Relaxed point defects in SnHfO4 (P2/m)

Each is one defect in a periodic cell, named by the atoms that it adds and removes. Nearby atoms may have rearranged, and its site needn't be the most stable one. Unless it was free, the lattice is the bulk crystal's, which may come from another functional.

One interstitial O atom (Hf30O121Sn30, charge -2), loosely relaxed in r2SCAN:
181
Lattice="0.0164 0 -9.6037 0 -9.6301 0 -23.9957 0 -0.001" pbc="T T T"
Sn -23.973 -9.629 -9.603
Sn -23.972 -6.419 -9.603
Hf -14.354 -6.419 -9.576
Sn -23.972 -3.209 -9.603
Hf -14.353 -3.207 -9.576
Hf -9.703 -9.628 -9.307
O -10.657 -7.852 -8.822
O -10.653 -1.774 -8.815
O -20.146 -8.034 -8.69
O -15.322 -8.022 -8.67
O -5.645 -8.02 -8.664
O -0.911 -8.023 -8.682
O -20.136 -4.814 -8.678
O -15.333 -4.814 -8.664
O -5.674 -4.814 -8.687
O -0.909 -4.814 -8.68
O -20.146 -1.594 -8.691
O -15.322 -1.607 -8.669
O -5.645 -1.607 -8.665
O -0.911 -1.605 -8.682
O -10.458 -4.812 -8.65
O -12.923 -9.629 -8.172
O -7.951 -9.628 -8.191
O -17.747 -6.445 -8.15
O -22.522 -6.419 -8.129
O -12.903 -6.407 -8.139
O -8.059 -6.432 -8.147
O -3.292 -6.416 -8.142
O -22.523 -3.209 -8.129
O -17.747 -3.183 -8.15
O -12.903 -3.223 -8.14
O -8.058 -3.195 -8.149
O -3.293 -3.212 -8.142
O -22.531 0.001 -8.123
O -17.731 0.001 -8.122
O -3.292 0.001 -8.148
O -10.36 -9.625 -7.177
Hf -11.932 -8.085 -7.165
Sn -21.581 -8.027 -7.21
Hf -16.751 -8.037 -7.173
Hf -7.134 -8.022 -7.187
Sn -2.379 -8.026 -7.21
Sn -21.578 -4.814 -7.207
Hf -16.837 -4.814 -7.234
Hf -11.976 -4.813 -7.211
Hf -7.172 -4.813 -7.218
Sn -2.373 -4.814 -7.206
Sn -21.581 -1.602 -7.21
Hf -16.75 -1.591 -7.173
Hf -7.136 -1.604 -7.189
Sn -2.379 -1.601 -7.209
Hf -11.932 -1.539 -7.163
O -20.666 -9.629 -6.272
O -15.83 -9.629 -6.267
O -6.196 -9.629 -6.256
O -1.429 -9.629 -6.29
O -20.668 -6.423 -6.272
O -11.028 -6.449 -6.258
O -6.2 -6.404 -6.27
O -1.43 -6.421 -6.288
O -20.668 -3.204 -6.272
O -11.031 -3.179 -6.256
O -6.2 -3.221 -6.27
O -1.43 -3.206 -6.288
O -15.956 -6.381 -6.234
O -15.958 -3.247 -6.233
O -13.618 -7.869 -5.919
O -13.621 -1.761 -5.921
O -8.635 -8.02 -5.757
O -18.328 -4.814 -5.759
O -8.639 -1.606 -5.761
O -23.044 -8.024 -5.734
O -18.285 -8.028 -5.734
O -3.81 -8.029 -5.724
O -23.044 -4.814 -5.735
O -13.45 -4.814 -5.722
O -8.622 -4.813 -5.748
O -3.801 -4.813 -5.723
O -23.044 -1.604 -5.734
O -18.285 -1.599 -5.734
O -3.81 -1.597 -5.724
O -11.946 -0.003 -5.602
Hf -9.807 -9.628 -5.05
Hf -14.076 0.001 -4.928
Sn -23.978 -9.629 -4.811
Sn -19.203 -9.629 -4.793
Sn -4.777 -9.628 -4.776
Sn -23.977 -6.42 -4.811
Sn -19.202 -6.42 -4.796
Hf -14.426 -6.421 -4.792
Hf -9.565 -6.424 -4.798
Sn -4.758 -6.425 -4.802
Sn -23.977 -3.208 -4.811
Sn -19.202 -3.207 -4.796
Hf -14.426 -3.209 -4.793
Hf -9.566 -3.202 -4.798
Sn -4.758 -3.202 -4.803
O -15.268 -8.078 -3.881
O -20.16 -8.023 -3.877
O -10.496 -8.032 -3.874
O -5.698 -8.016 -3.861
O -0.914 -8.024 -3.884
O -20.152 -4.814 -3.867
O -10.525 -4.814 -3.911
O -5.664 -4.813 -3.867
O -0.912 -4.814 -3.885
O -20.16 -1.605 -3.877
O -10.494 -1.594 -3.872
O -5.698 -1.612 -3.861
O -0.914 -1.604 -3.884
O -15.267 -1.549 -3.881
O -15.349 -4.815 -3.841
O -8.138 -9.628 -3.395
O -12.922 -6.461 -3.355
O -17.734 -6.421 -3.354
O -17.733 -3.208 -3.355
O -12.921 -3.166 -3.356
O -22.537 -6.42 -3.323
O -8.09 -6.404 -3.332
O -3.29 -6.42 -3.335
O -22.537 -3.208 -3.324
O -8.09 -3.222 -3.332
O -3.29 -3.208 -3.335
O -22.537 0.001 -3.324
O -17.746 0.001 -3.347
O -3.292 0.001 -3.33
O -12.94 -9.628 -3.215
Hf -16.741 -8.032 -2.456
Hf -12.025 -4.814 -2.467
Hf -16.74 -1.596 -2.456
Hf -7.276 -8.063 -2.403
Sn -21.595 -8.027 -2.397
Sn -2.369 -8.025 -2.406
Sn -21.598 -4.814 -2.4
Hf -16.795 -4.814 -2.382
Hf -7.13 -4.813 -2.387
Sn -2.369 -4.813 -2.41
Sn -21.595 -1.602 -2.397
Hf -7.276 -1.563 -2.403
Sn -2.369 -1.603 -2.406
Hf -11.93 -8.029 -2.347
Hf -11.93 -1.597 -2.348
O -20.669 -9.629 -1.473
O -15.889 -9.629 -1.462
O -6.235 -9.627 -1.49
O -1.427 -9.629 -1.487
O -20.675 -6.419 -1.471
O -15.88 -6.424 -1.469
O -11.012 -6.361 -1.536
O -6.232 -6.44 -1.466
O -1.433 -6.417 -1.483
O -11.013 -3.264 -1.535
O -20.675 -3.209 -1.471
O -15.88 -3.204 -1.47
O -6.231 -3.185 -1.467
O -1.433 -3.21 -1.483
O -11.045 -9.629 -1.388
O -18.276 -8.023 -0.959
O -13.474 -4.814 -0.961
O -8.607 -4.812 -0.968
O -18.276 -1.604 -0.96
O -8.666 -8.071 -0.889
O -23.056 -8.024 -0.925
O -13.459 -8.006 -0.93
O -3.808 -8.027 -0.936
O -23.056 -4.814 -0.926
O -18.293 -4.814 -0.933
O -3.821 -4.813 -0.946
O -23.056 -1.604 -0.924
O -13.459 -1.621 -0.931
O -8.665 -1.554 -0.89
O -3.808 -1.6 -0.935
Hf -9.562 -3.214 -0.051
Sn -19.173 -9.629 -0.009
Hf -14.388 -9.629 -0.011
Sn -4.783 -9.628 -0.029
Sn -19.204 -6.431 -0.003
Hf -9.562 -6.409 -0.049
Sn -4.77 -6.423 -0.024
Sn -19.204 -3.196 -0.003
Sn -4.77 -3.205 -0.024

One interstitial O atom (Hf30O121Sn30, charge -1, atomic moments summing to 0.9 μB), loosely relaxed in r2SCAN:
181
Lattice="0.0164 0 -9.6037 0 -9.6301 0 -23.9957 0 -0.001" pbc="T T T"
Hf -14.364 -9.628 -9.596
Hf -14.355 -6.421 -9.584
Hf -14.356 -3.206 -9.584
Hf -9.659 -9.629 -9.464
O -10.604 -7.909 -8.791
O -10.605 -1.719 -8.792
O -20.145 -8.029 -8.685
O -15.313 -8.022 -8.662
O -5.666 -8.026 -8.675
O -0.912 -8.023 -8.684
O -20.139 -4.814 -8.678
O -15.315 -4.814 -8.66
O -10.473 -4.813 -8.663
O -5.684 -4.814 -8.694
O -0.912 -4.814 -8.682
O -20.144 -1.598 -8.685
O -15.313 -1.606 -8.662
O -5.666 -1.602 -8.676
O -0.912 -1.605 -8.683
O -8.039 -9.628 -8.158
O -17.746 -6.434 -8.157
O -8.072 -6.43 -8.153
O -17.746 -3.194 -8.157
O -8.071 -3.197 -8.153
O -22.528 -9.629 -8.128
O -17.738 -9.629 -8.141
O -12.898 -9.629 -8.142
O -22.522 -6.419 -8.132
O -12.891 -6.423 -8.136
O -3.299 -6.417 -8.142
O -22.522 -3.209 -8.132
O -12.891 -3.205 -8.135
O -3.299 -3.211 -8.142
O -3.298 0.001 -8.147
Hf -11.927 -8.058 -7.16
Sn -21.585 -8.025 -7.207
Hf -16.783 -8.028 -7.197
Hf -7.143 -8.022 -7.196
Sn -2.377 -8.026 -7.213
Sn -21.584 -4.813 -7.206
Hf -16.827 -4.814 -7.229
Hf -11.975 -4.814 -7.211
Hf -7.17 -4.813 -7.222
Sn -2.372 -4.814 -7.21
Sn -21.585 -1.602 -7.207
Hf -16.784 -1.599 -7.197
Hf -11.927 -1.57 -7.16
Hf -7.143 -1.605 -7.196
Sn -2.376 -1.602 -7.213
O -10.386 -0.001 -7.003
O -20.662 -9.628 -6.273
O -15.873 -9.629 -6.27
O -6.203 -9.628 -6.271
O -1.434 -9.628 -6.289
O -20.663 -6.421 -6.274
O -11.027 -6.435 -6.251
O -6.204 -6.406 -6.281
O -1.435 -6.421 -6.289
O -20.663 -3.206 -6.274
O -11.027 -3.193 -6.251
O -6.204 -3.22 -6.281
O -1.435 -3.207 -6.289
O -15.941 -6.395 -6.25
O -15.94 -3.233 -6.25
O -13.59 -7.921 -5.869
O -13.589 -1.707 -5.867
O -18.308 -4.813 -5.753
O -23.047 -8.023 -5.735
O -18.283 -8.027 -5.737
O -8.604 -8.006 -5.726
O -3.815 -8.028 -5.734
O -23.048 -4.814 -5.736
O -13.464 -4.813 -5.74
O -8.62 -4.813 -5.745
O -3.808 -4.813 -5.733
O -23.047 -1.604 -5.735
O -18.284 -1.6 -5.737
O -8.604 -1.622 -5.726
O -3.815 -1.599 -5.734
O -11.769 -9.627 -5.614
Hf -14.252 -9.628 -4.894
Hf -9.664 0.001 -4.912
Sn -23.982 -9.629 -4.812
Sn -19.205 -9.628 -4.793
Sn -4.769 -9.629 -4.796
Sn -23.982 -6.419 -4.812
Sn -19.203 -6.419 -4.795
Hf -14.427 -6.418 -4.804
Hf -9.552 -6.418 -4.791
Sn -4.758 -6.421 -4.814
Sn -23.982 -3.209 -4.812
Sn -19.203 -3.208 -4.795
Hf -14.427 -3.208 -4.804
Hf -9.552 -3.209 -4.791
Sn -4.757 -3.205 -4.814
O -15.304 -8.068 -3.881
O -20.153 -8.022 -3.873
O -5.698 -8.018 -3.875
O -0.918 -8.024 -3.884
O -20.147 -4.814 -3.867
O -15.346 -4.814 -3.851
O -10.513 -4.814 -3.888
O -5.67 -4.813 -3.871
O -0.917 -4.814 -3.885
O -20.153 -1.605 -3.873
O -15.304 -1.56 -3.881
O -5.698 -1.609 -3.874
O -0.917 -1.603 -3.884
O -10.466 -8.014 -3.841
O -10.468 -1.613 -3.842
O -8.12 -9.629 -3.392
O -12.928 -6.447 -3.361
O -12.928 -3.181 -3.361
O -22.535 -9.629 -3.331
O -12.921 -9.629 -3.317
O -3.303 -9.629 -3.334
O -22.535 -6.419 -3.33
O -17.734 -6.42 -3.347
O -8.077 -6.4 -3.329
O -3.3 -6.421 -3.339
O -22.535 -3.208 -3.33
O -17.734 -3.208 -3.348
O -8.078 -3.226 -3.328
O -3.3 -3.207 -3.338
O -17.748 0.001 -3.338
Hf -12.016 -4.814 -2.452
Sn -21.6 -8.025 -2.402
Hf -16.768 -8.031 -2.426
Hf -11.956 -8.023 -2.383
Hf -7.227 -8.047 -2.41
Sn -2.373 -8.024 -2.409
Sn -21.602 -4.813 -2.404
Hf -16.799 -4.814 -2.386
Hf -7.128 -4.814 -2.387
Sn -2.375 -4.813 -2.412
Sn -21.6 -1.602 -2.402
Hf -16.768 -1.597 -2.426
Hf -11.957 -1.604 -2.384
Hf -7.227 -1.579 -2.41
Sn -2.373 -1.603 -2.41
O -20.671 -9.628 -1.476
O -15.885 -9.629 -1.451
O -6.23 -9.628 -1.492
O -1.436 -9.628 -1.486
O -20.675 -6.418 -1.476
O -15.876 -6.422 -1.463
O -11.038 -6.382 -1.515
O -6.23 -6.444 -1.466
O -1.44 -6.417 -1.483
O -20.675 -3.209 -1.475
O -15.876 -3.205 -1.463
O -11.037 -3.245 -1.517
O -6.23 -3.183 -1.466
O -1.44 -3.21 -1.483
O -11.058 -9.629 -1.437
O -18.282 -8.022 -0.952
O -13.467 -4.813 -0.952
O -8.619 -4.814 -0.964
O -18.282 -1.604 -0.952
O -8.664 -8.067 -0.926
O -23.057 -8.023 -0.929
O -13.461 -8.019 -0.942
O -3.816 -8.025 -0.937
O -23.058 -4.813 -0.93
O -18.291 -4.813 -0.936
O -3.832 -4.814 -0.95
O -23.057 -1.604 -0.929
O -13.461 -1.608 -0.942
O -8.663 -1.559 -0.925
O -3.816 -1.602 -0.937
Sn -23.991 -9.629 -0.003
Sn -19.198 -9.628 -0.008
Sn -4.775 -9.629 -0.027
Sn -23.99 -6.418 -0.003
Sn -19.216 -6.425 -0.005
Hf -9.569 -6.414 -0.044
Sn -4.769 -6.423 -0.02
Sn -23.99 -3.209 -0.003
Sn -19.216 -3.202 -0.005
Hf -9.57 -3.214 -0.044
Sn -4.768 -3.205 -0.02

One interstitial Sn atom (Hf30O120Sn31, charge +2), loosely relaxed in r2SCAN:
181
Lattice="0.0164 0 -9.6037 0 -9.6301 0 -23.9957 0 -0.001" pbc="T T T"
Hf -14.366 -6.42 -9.599
Hf -9.591 -6.424 -9.6
Hf -14.37 -3.214 -9.6
Sn -4.792 -3.216 -9.601
Sn -0.008 -3.215 -9.593
Hf -14.366 -0.01 -9.599
Hf -9.591 -0.006 -9.6
Sn -19.211 -3.217 -9.547
O -1.063 -8.032 -8.872
O -20.052 -8.031 -8.764
O -15.316 -8.03 -8.669
O -10.505 -8.03 -8.652
O -20.194 -4.86 -8.686
O -0.889 -4.881 -8.702
O -15.311 -4.817 -8.662
O -10.503 -4.821 -8.653
O -5.741 -4.813 -8.695
O -20.194 -1.572 -8.686
O -15.311 -1.613 -8.661
O -10.503 -1.61 -8.654
O -5.741 -1.619 -8.695
O -0.889 -1.551 -8.701
O -5.643 -8.031 -8.619
O -8.084 -6.434 -8.15
O -3.393 -6.334 -8.169
O -3.295 -3.213 -8.153
O -3.39 -0.093 -8.17
O -8.085 -9.627 -8.149
O -17.727 -6.419 -8.14
O -12.909 -6.426 -8.146
O -22.579 -3.213 -8.081
O -17.765 -3.215 -8.102
O -12.905 -3.215 -8.149
O -8.111 -3.216 -8.13
O -17.728 -0.012 -8.139
O -12.909 -0.005 -8.146
O -22.632 -9.443 -8.013
O -22.631 -6.61 -8.011
Sn -2.864 -8.028 -7.291
Hf -16.768 -8.03 -7.219
Hf -11.985 -8.03 -7.203
Hf -7.201 -8.03 -7.188
Sn 0.013 -8.026 -7.203
Sn -21.614 -4.81 -7.178
Hf -16.773 -4.818 -7.201
Hf -11.985 -4.819 -7.203
Hf -7.197 -4.818 -7.206
Sn -2.357 -4.811 -7.229
Sn -21.615 -1.615 -7.179
Hf -16.772 -1.612 -7.2
Hf -11.985 -1.611 -7.203
Hf -7.197 -1.613 -7.206
Sn -2.355 -1.617 -7.228
Sn -21.108 -8.027 -7.117
O -1.338 -9.447 -6.395
O -1.34 -6.614 -6.394
O -15.885 -9.626 -6.257
O -15.886 -6.434 -6.256
O -11.062 -6.425 -6.26
O -6.242 -6.419 -6.267
O -20.675 -3.213 -6.254
O -15.859 -3.215 -6.276
O -11.065 -3.215 -6.257
O -6.205 -3.215 -6.304
O -1.391 -3.215 -6.326
O -11.062 -0.005 -6.26
O -6.242 -0.012 -6.267
O -20.578 -6.334 -6.237
O -20.579 -0.092 -6.238
O -18.327 -8.03 -5.787
O -13.466 -8.03 -5.755
O -13.468 -4.82 -5.753
O -13.467 -1.609 -5.753
O -8.655 -8.03 -5.738
O -23.08 -4.877 -5.703
O -3.776 -4.858 -5.72
O -18.229 -4.812 -5.711
O -8.659 -4.817 -5.745
O -18.23 -1.617 -5.712
O -8.659 -1.613 -5.745
O -3.775 -1.571 -5.721
O -23.082 -1.547 -5.707
O -3.918 -8.031 -5.643
O -22.909 -8.025 -5.534
Sn -4.759 -3.216 -4.86
Sn -19.122 -6.407 -4.753
Hf -14.378 -6.424 -4.806
Hf -9.603 -6.42 -4.807
Sn -4.859 -6.399 -4.765
Sn -23.962 -3.213 -4.814
Sn -19.179 -3.216 -4.806
Hf -14.383 -3.214 -4.803
Hf -9.6 -3.215 -4.806
Sn -19.123 -0.023 -4.752
Hf -14.379 -0.006 -4.806
Hf -9.603 -0.01 -4.807
Sn -4.859 -0.034 -4.764
Sn -0.009 -6.37 -4.571
Sn -0.01 -0.056 -4.575
O -20.138 -8.03 -3.912
O -15.303 -8.03 -3.861
O -10.508 -8.03 -3.852
O -5.756 -8.032 -3.855
O -20.113 -4.82 -3.871
O -15.319 -4.821 -3.866
O -10.519 -4.82 -3.86
O -5.735 -4.781 -3.887
O -0.996 -4.764 -3.875
O -5.735 -1.652 -3.887
O -0.993 -1.663 -3.873
O -20.112 -1.611 -3.87
O -15.32 -1.609 -3.866
O -10.52 -1.61 -3.86
O -0.975 -8.03 -3.847
O -8.117 -6.409 -3.352
O -8.117 -0.023 -3.352
O -17.708 -9.622 -3.312
O -17.707 -6.439 -3.312
O -12.917 -6.425 -3.348
O -3.381 -6.412 -3.332
O -22.499 -3.211 -3.343
O -17.729 -3.215 -3.335
O -12.92 -3.215 -3.346
O -8.129 -3.216 -3.331
O -3.37 -3.213 -3.343
O -12.917 -0.005 -3.348
O -3.381 -0.016 -3.332
O -22.521 -6.412 -3.21
O -22.522 -0.011 -3.211
Sn -21.49 -8.028 -2.381
Hf -16.725 -8.031 -2.379
Hf -11.993 -8.03 -2.401
Hf -7.261 -8.031 -2.424
Sn -2.497 -8.03 -2.422
Sn -21.522 -4.791 -2.395
Hf -16.773 -4.805 -2.402
Hf -11.993 -4.819 -2.401
Hf -7.213 -4.806 -2.401
Sn -2.465 -4.793 -2.408
Sn -21.523 -1.631 -2.394
Hf -16.774 -1.624 -2.402
Hf -11.993 -1.61 -2.401
Hf -7.213 -1.625 -2.401
Sn -2.464 -1.633 -2.408
O -1.465 -6.415 -1.594
O -1.466 -0.014 -1.59
O -6.279 -9.622 -1.491
O -20.605 -6.412 -1.472
O -15.87 -6.408 -1.451
O -11.069 -6.425 -1.454
O -6.28 -6.439 -1.49
O -20.616 -3.212 -1.46
O -15.857 -3.214 -1.471
O -11.067 -3.215 -1.456
O -6.257 -3.215 -1.468
O -1.488 -3.215 -1.46
O -20.606 -0.015 -1.471
O -15.869 -0.022 -1.451
O -11.069 -0.005 -1.454
O -23.012 -8.027 -0.956
O -13.479 -8.03 -0.95
O -18.23 -8.03 -0.947
O -8.683 -8.03 -0.941
O -3.848 -8.029 -0.89
O -22.992 -4.763 -0.929
O -18.251 -4.78 -0.915
O -13.467 -4.819 -0.943
O -8.667 -4.821 -0.937
O -3.874 -4.819 -0.932
O -22.993 -1.662 -0.929
O -18.251 -1.651 -0.916
O -13.467 -1.61 -0.942
O -8.667 -1.609 -0.937
O -3.874 -1.61 -0.932
Sn -23.978 -6.37 -0.231
Sn -23.978 -0.056 -0.227
Sn -4.865 -6.407 -0.05
Sn -4.864 -0.024 -0.05
Sn -19.128 -6.399 -0.038
Hf -9.602 -3.215 0
Sn -19.128 -0.033 -0.038

One interstitial Sn atom (Hf30O120Sn31, charge +3, atomic moments summing to 0.9 μB), loosely relaxed in r2SCAN:
181
Lattice="0.0164 0 -9.6037 0 -9.6301 0 -23.9957 0 -0.001" pbc="T T T"
Hf -14.367 -6.419 -9.599
Hf -9.59 -6.423 -9.6
Hf -14.372 -3.214 -9.599
Sn -0.008 -3.214 -9.592
Hf -14.368 -0.01 -9.599
Hf -9.589 -0.005 -9.6
Sn -19.217 -3.216 -9.547
O -1.055 -8.031 -8.872
O -20.071 -8.031 -8.777
O -15.323 -8.03 -8.667
O -20.213 -4.862 -8.686
O -0.883 -4.885 -8.701
O -15.318 -4.818 -8.659
O -10.497 -4.82 -8.651
O -5.719 -4.814 -8.688
O -20.213 -1.57 -8.685
O -15.318 -1.612 -8.659
O -10.497 -1.609 -8.651
O -5.719 -1.617 -8.688
O -0.883 -1.546 -8.701
O -10.499 -8.029 -8.65
O -5.608 -8.03 -8.605
O -8.07 -9.625 -8.154
O -8.069 -6.434 -8.155
O -3.367 -6.338 -8.174
O -12.906 -3.215 -8.15
O -3.276 -3.214 -8.158
O -3.366 -0.09 -8.174
O -17.742 -6.419 -8.138
O -12.909 -6.425 -8.147
O -22.59 -3.214 -8.073
O -17.779 -3.216 -8.101
O -8.098 -3.214 -8.135
O -17.743 -0.012 -8.138
O -12.909 -0.004 -8.147
O -22.637 -9.438 -8.009
O -22.638 -6.617 -8.009
Sn -2.874 -8.029 -7.286
Hf -16.771 -8.03 -7.221
Hf -11.985 -8.03 -7.203
Hf -7.199 -8.03 -7.185
Sn 0.012 -8.028 -7.203
Sn -21.617 -4.81 -7.176
Hf -16.775 -4.817 -7.201
Hf -11.985 -4.818 -7.203
Hf -7.195 -4.817 -7.205
Sn -2.354 -4.81 -7.23
Sn -21.617 -1.618 -7.176
Hf -16.776 -1.613 -7.201
Hf -11.985 -1.611 -7.203
Hf -7.194 -1.612 -7.205
Sn -2.353 -1.618 -7.23
Sn -21.096 -8.029 -7.121
O -1.332 -9.44 -6.397
O -1.333 -6.619 -6.397
O -15.901 -9.626 -6.252
O -15.901 -6.435 -6.252
O -11.061 -6.425 -6.259
O -6.227 -6.418 -6.269
O -15.873 -3.215 -6.271
O -11.064 -3.214 -6.256
O -6.191 -3.214 -6.306
O -1.38 -3.214 -6.334
O -11.061 -0.004 -6.259
O -6.227 -0.01 -6.269
O -20.604 -6.339 -6.232
O -20.694 -3.214 -6.248
O -20.604 -0.09 -6.232
O -18.361 -8.03 -5.801
O -13.471 -8.029 -5.757
O -13.473 -4.82 -5.755
O -13.473 -1.608 -5.755
O -8.647 -8.029 -5.739
O -23.087 -4.883 -5.705
O -3.757 -4.86 -5.721
O -18.251 -4.813 -5.718
O -8.652 -4.817 -5.747
O -18.252 -1.617 -5.718
O -8.652 -1.611 -5.747
O -3.757 -1.569 -5.721
O -23.087 -1.544 -5.706
O -3.899 -8.03 -5.63
O -22.916 -8.027 -5.535
Sn -4.754 -3.215 -4.859
Hf -14.38 -6.423 -4.806
Hf -9.603 -6.419 -4.807
Sn -4.857 -6.399 -4.761
Sn -23.962 -3.214 -4.815
Sn -19.181 -3.215 -4.803
Hf -14.385 -3.214 -4.803
Hf -9.598 -3.214 -4.807
Sn -19.126 -0.025 -4.75
Hf -14.38 -0.006 -4.806
Hf -9.602 -0.01 -4.807
Sn -4.857 -0.034 -4.761
Sn -19.126 -6.406 -4.749
Sn -0.009 -6.374 -4.573
Sn -0.009 -0.056 -4.575
O -20.155 -8.031 -3.918
O -15.308 -8.03 -3.86
O -10.502 -8.03 -3.851
O -0.971 -8.031 -3.855
O -20.131 -4.82 -3.877
O -15.325 -4.82 -3.865
O -10.514 -4.819 -3.859
O -5.715 -4.779 -3.883
O -0.992 -4.768 -3.881
O -5.716 -1.653 -3.883
O -0.991 -1.661 -3.881
O -20.131 -1.61 -3.876
O -15.325 -1.609 -3.865
O -10.514 -1.61 -3.859
O -5.739 -8.031 -3.85
O -8.105 -6.407 -3.356
O -8.105 -0.023 -3.356
O -17.718 -9.621 -3.311
O -17.717 -6.44 -3.311
O -12.918 -6.425 -3.35
O -3.365 -6.413 -3.335
O -22.514 -3.213 -3.337
O -17.74 -3.216 -3.335
O -12.921 -3.215 -3.348
O -8.118 -3.215 -3.335
O -3.351 -3.213 -3.347
O -12.918 -0.005 -3.35
O -3.365 -0.016 -3.335
O -22.534 -6.417 -3.204
O -22.534 -0.01 -3.206
Sn -21.49 -8.029 -2.379
Hf -16.726 -8.03 -2.379
Hf -11.993 -8.029 -2.401
Hf -7.26 -8.03 -2.424
Sn -2.497 -8.03 -2.424
Sn -21.525 -4.794 -2.394
Hf -16.775 -4.805 -2.403
Hf -11.993 -4.818 -2.401
Hf -7.211 -4.805 -2.4
Sn -2.462 -4.794 -2.409
Sn -21.526 -1.632 -2.394
Hf -16.775 -1.625 -2.403
Hf -11.993 -1.611 -2.401
Hf -7.211 -1.625 -2.4
Sn -2.461 -1.633 -2.409
O -1.452 -6.418 -1.599
O -1.453 -0.011 -1.597
O -6.269 -9.62 -1.492
O -20.622 -6.412 -1.468
O -11.069 -6.424 -1.453
O -6.269 -6.439 -1.492
O -20.635 -3.214 -1.455
O -15.869 -3.215 -1.467
O -11.066 -3.214 -1.455
O -6.246 -3.214 -1.468
O -1.473 -3.214 -1.466
O -20.622 -0.016 -1.467
O -11.069 -0.004 -1.453
O -15.882 -6.407 -1.447
O -15.881 -0.023 -1.447
O -18.247 -8.031 -0.953
O -13.484 -8.029 -0.952
O -23.016 -8.029 -0.947
O -8.679 -8.029 -0.944
O -3.832 -8.03 -0.885
O -22.995 -4.767 -0.921
O -18.271 -4.778 -0.92
O -13.472 -4.819 -0.944
O -8.661 -4.82 -0.938
O -3.856 -4.819 -0.926
O -22.995 -1.66 -0.921
O -18.271 -1.653 -0.92
O -13.472 -1.61 -0.944
O -8.661 -1.608 -0.938
O -3.855 -1.61 -0.926
Sn -23.978 -6.373 -0.23
Sn -23.978 -0.055 -0.228
Sn -4.861 -6.406 -0.053
Sn -4.861 -0.025 -0.053
Sn -19.129 -6.399 -0.042
Hf -9.601 -3.214 0
Sn -4.806 -3.215 0
Sn -19.13 -0.034 -0.042
